Relaxed structures: RbLiCd3O4

A uniaxial stress strained RbLiCd3O4 along [010]. Positive strain is tensile. Indices refer to the conventional cell of the ordered crystal (Cm). The atoms and the rest of the lattice relaxed, so that the only stress is the imposed one.

RbLiCd3O4 (Cm), -0.5% uniaxial strain along [010], relaxed in HSE06:
{"group": "Cm", "cell": {"a": 12.032, "b": 3.663, "c": 8.727, "beta": 133.19}, "sites": [["Cd", "2a", 0.1357, 0.5, 0.7989], ["Cd", "2a", 0.2916, 0.5, 0.4711], ["Cd", "2a", 0.3826, 0, 0.2392], ["Li", "2a", 0.2107, 0, 0.6282], ["O", "2a", 0.1245, 0.5, 0.5063], ["O", "2a", 0.2566, 0.5, 0.1948], ["O", "2a", 0.2703, 0, 0.9027], ["O", "2a", 0.4021, 0, 0.6606], ["Rb", "2a", 0.499, 0.5, 0.9961]]}

RbLiCd3O4 (Cm), -0.5% uniaxial strain along [010], relaxed in PBEsol:
{"group": "Cm", "cell": {"a": 11.941, "b": 3.647, "c": 8.645, "beta": 133.11}, "sites": [["Cd", "2a", 0.1154, 0.5, 0.7586], ["Cd", "2a", 0.2077, 0, 0.5313], ["Cd", "2a", 0.3637, 0, 0.1967], ["Li", "2a", 0.2906, 0.5, 0.3735], ["O", "2a", 0.099, 0.5, 0.3382], ["O", "2a", 0.2272, 0.5, 0.0956], ["O", "2a", 0.2477, 0, 0.8136], ["O", "2a", 0.3739, 0, 0.4908], ["Rb", "2a", 0.0019, 0, 0.0036]]}

RbLiCd3O4 (Cm), -0.5% uniaxial strain along [010], relaxed in r2SCAN:
{"group": "Cm", "cell": {"a": 12.007, "b": 3.669, "c": 8.653, "beta": 133.11}, "sites": [["Cd", "2a", 0.1363, 0.5, 0.8033], ["Cd", "2a", 0.2921, 0.5, 0.4692], ["Cd", "2a", 0.3842, 0, 0.2411], ["Li", "2a", 0.2107, 0, 0.6279], ["O", "2a", 0.1259, 0.5, 0.5084], ["O", "2a", 0.2533, 0.5, 0.1868], ["O", "2a", 0.2714, 0, 0.9029], ["O", "2a", 0.4006, 0, 0.6602], ["Rb", "2a", 0.4984, 0.5, 0.9983]]}

RbLiCd3O4 (Cm), +0.5% uniaxial strain along [010], relaxed in HSE06:
{"group": "Cm", "cell": {"a": 11.993, "b": 3.7, "c": 8.687, "beta": 133.18}, "sites": [["Cd", "2a", 0.1175, 0.5, 0.7604], ["Cd", "2a", 0.2075, 0, 0.5282], ["Cd", "2a", 0.3634, 0, 0.1989], ["Li", "2a", 0.2896, 0.5, 0.3721], ["O", "2a", 0.099, 0.5, 0.3415], ["O", "2a", 0.2308, 0.5, 0.0979], ["O", "2a", 0.2432, 0, 0.8065], ["O", "2a", 0.375, 0, 0.4929], ["Rb", "2a", 0.0012, 0, 0.0035]]}

RbLiCd3O4 (Cm), +0.5% uniaxial strain along [010], relaxed in PBEsol:
{"group": "Cm", "cell": {"a": 11.896, "b": 3.684, "c": 8.618, "beta": 133.11}, "sites": [["Cd", "2a", 0.1157, 0.5, 0.7584], ["Cd", "2a", 0.2069, 0, 0.5304], ["Cd", "2a", 0.363, 0, 0.1959], ["Li", "2a", 0.2909, 0.5, 0.3738], ["O", "2a", 0.1001, 0.5, 0.3403], ["O", "2a", 0.2282, 0.5, 0.0961], ["O", "2a", 0.247, 0, 0.8138], ["O", "2a", 0.3733, 0, 0.4895], ["Rb", "2a", 0.0019, 0, 0.0037]]}

RbLiCd3O4 (Cm), +0.5% uniaxial strain along [010], relaxed in r2SCAN:
{"group": "Cm", "cell": {"a": 11.964, "b": 3.706, "c": 8.624, "beta": 133.1}, "sites": [["Cd", "2a", 0.137, 0.5, 0.8042], ["Cd", "2a", 0.2931, 0.5, 0.4703], ["Cd", "2a", 0.3838, 0, 0.2413], ["Li", "2a", 0.2104, 0, 0.6274], ["O", "2a", 0.1264, 0.5, 0.5094], ["O", "2a", 0.2538, 0.5, 0.1864], ["O", "2a", 0.2704, 0, 0.9022], ["O", "2a", 0.3995, 0, 0.6582], ["Rb", "2a", 0.4984, 0.5, 0.9985]]}

RbLiCd3O4 (Cm), +1% uniaxial strain along [010], relaxed in HSE06:
{"group": "Cm", "cell": {"a": 11.972, "b": 3.718, "c": 8.671, "beta": 133.17}, "sites": [["Cd", "2a", 0.1176, 0.5, 0.7602], ["Cd", "2a", 0.2071, 0, 0.5278], ["Cd", "2a", 0.363, 0, 0.1985], ["Li", "2a", 0.2896, 0.5, 0.3722], ["O", "2a", 0.0996, 0.5, 0.3426], ["O", "2a", 0.2313, 0.5, 0.0983], ["O", "2a", 0.2429, 0, 0.8068], ["O", "2a", 0.3748, 0, 0.4924], ["Rb", "2a", 0.0011, 0, 0.0033]]}

RbLiCd3O4 (Cm), +1% uniaxial strain along [010], relaxed in PBEsol:
{"group": "Cm", "cell": {"a": 11.875, "b": 3.702, "c": 8.604, "beta": 133.11}, "sites": [["Cd", "2a", 0.1159, 0.5, 0.7582], ["Cd", "2a", 0.2065, 0, 0.53], ["Cd", "2a", 0.3627, 0, 0.1955], ["Li", "2a", 0.291, 0.5, 0.374], ["O", "2a", 0.1007, 0.5, 0.3414], ["O", "2a", 0.2288, 0.5, 0.0964], ["O", "2a", 0.2467, 0, 0.814], ["O", "2a", 0.373, 0, 0.4888], ["Rb", "2a", 0.0019, 0, 0.0037]]}

RbLiCd3O4 (Cm), +1% uniaxial strain along [010], relaxed in r2SCAN:
{"group": "Cm", "cell": {"a": 11.942, "b": 3.724, "c": 8.61, "beta": 133.1}, "sites": [["Cd", "2a", 0.1164, 0.5, 0.7585], ["Cd", "2a", 0.2064, 0, 0.5292], ["Cd", "2a", 0.3626, 0, 0.1954], ["Li", "2a", 0.2897, 0.5, 0.3728], ["O", "2a", 0.101, 0.5, 0.3429], ["O", "2a", 0.2301, 0.5, 0.0981], ["O", "2a", 0.2459, 0, 0.8137], ["O", "2a", 0.3733, 0, 0.49], ["Rb", "2a", 0.0016, 0, 0.0014]]}

RbLiCd3O4 (Cm), +1% uniaxial strain along [010], other dimensions held, relaxed in HSE06:
{"group": "Cm", "cell": {"a": 12.013, "b": 3.718, "c": 8.709, "beta": 133.19}, "sites": [["Cd", "2a", 0.1178, 0.5, 0.7605], ["Cd", "2a", 0.207, 0, 0.5273], ["Cd", "2a", 0.3634, 0, 0.1995], ["Li", "2a", 0.2899, 0.5, 0.3725], ["O", "2a", 0.0991, 0.5, 0.3419], ["O", "2a", 0.2318, 0.5, 0.0984], ["O", "2a", 0.2421, 0, 0.805], ["O", "2a", 0.3751, 0, 0.4932], ["Rb", "2a", 0.001, 0, 0.0037]]}

RbLiCd3O4 (Cm), +1% uniaxial strain along [010], other dimensions held, relaxed in PBEsol:
{"group": "Cm", "cell": {"a": 11.918, "b": 3.702, "c": 8.631, "beta": 133.11}, "sites": [["Cd", "2a", 0.1159, 0.5, 0.7585], ["Cd", "2a", 0.2065, 0, 0.5296], ["Cd", "2a", 0.3629, 0, 0.1959], ["Li", "2a", 0.2913, 0.5, 0.3742], ["O", "2a", 0.1002, 0.5, 0.3409], ["O", "2a", 0.2292, 0.5, 0.0966], ["O", "2a", 0.246, 0, 0.8127], ["O", "2a", 0.3734, 0, 0.4898], ["Rb", "2a", 0.0018, 0, 0.0038]]}

RbLiCd3O4 (Cm), +1% uniaxial strain along [010], other dimensions held, relaxed in r2SCAN:
{"group": "Cm", "cell": {"a": 11.986, "b": 3.724, "c": 8.64, "beta": 133.11}, "sites": [["Cd", "2a", 0.1165, 0.5, 0.7587], ["Cd", "2a", 0.2064, 0, 0.529], ["Cd", "2a", 0.3628, 0, 0.1958], ["Li", "2a", 0.2899, 0.5, 0.3729], ["O", "2a", 0.1005, 0.5, 0.3425], ["O", "2a", 0.2305, 0.5, 0.0982], ["O", "2a", 0.2452, 0, 0.8124], ["O", "2a", 0.3736, 0, 0.4908], ["Rb", "2a", 0.0016, 0, 0.0017]]}
